Computed properties of V2CrRh5 (Cm)

V2CrRh5 was built from Cr3Rh5 (Amm2; itself a constructed crystal) by replacing 66.7% of the Cr by V in an ordered pattern, then rearranging the Cr and V atoms into a pattern of space group Cm.

Method
The geometry is from r2SCAN (our DFT code, 500 eV cutoff) under symmetry constraints. Values from PBEsol (our DFT code) and the machine-learned potential PET-OMat-S follow a separate relaxation.

Computing times, on virtual CPUs of a shared AMD EPYC server
Method | k-points | One run
r2SCAN (our DFT code) | 7×7×7 | 3.4 min on 12 CPUs
r2SCAN (VASP) | 7×7×7 | not given
PBEsol (our DFT code) | 7×7×7 | 2 min on 12 CPUs
OFR2 (VASP) | 7×7×7 | not given
r2SCAN+rVV10 (our DFT code) | 7×7×7 | 3.1 min on 8 CPUs
PET-OMat-S | n/a | under 1 s on 1 CPU
One run is the wall time to compute the 16-atom cell from scratch, at fixed geometry with those k-points, plus any analysis of its bands, orbitals and charges, which differs between methods.

r2SCAN tends to overstate a metal's moments. The density of states is a broadened average over interpolated bands, and can be 20% or more from the value at the Fermi level itself. The spins were started parallel, and another order may lie lower.

Properties
Property | Method and value
Formation energy (eV/atom) | PBEsol gives −0.290, PET-OMat-S gives −0.283
Volume per atom (Å³) | PBEsol gives 13.02, PET-OMat-S gives 13.58
Bulk modulus (GPa) | PET-OMat-S gives 204
Density of states within 0.4 eV of E_F (states/eV per atom) | PBEsol gives 0.97

The hybrid HSE06 in our DFT code has no result, as its electronic state failed the program's own checks.

Stability
At 0 K, PET-OMat-S finds no imaginary vibration in a supercell of 32 atoms. In r2SCAN another ordering, of space group Amm2, lies 39 meV/atom lower.

Structure
The crystal is monoclinic, Cm (No. 8), with a = 12.658 Å, b = 5.403 Å, c = 8.595 Å, β = 132.7°. Its sites are V 2a (0.0054, 0, 0.010), 2a (0.0073, 0, 0.507), 2a (0.5012, 0, 0), 2a (0.8296, 0, 0.572); Cr 2a (0.5031, 0, 0.503), 2a (0.8285, 0, 0.081); Rh 2a (0.3361, 0, 0.588), 2a (0.3358, 0, 0.083), 4b (0.2583, 0.248, 0.259), 4b (0.2615, 0.253, 0.761), 4b (0.0802, 0.251, 0.834), 4b (0.0822, 0.252, 0.330).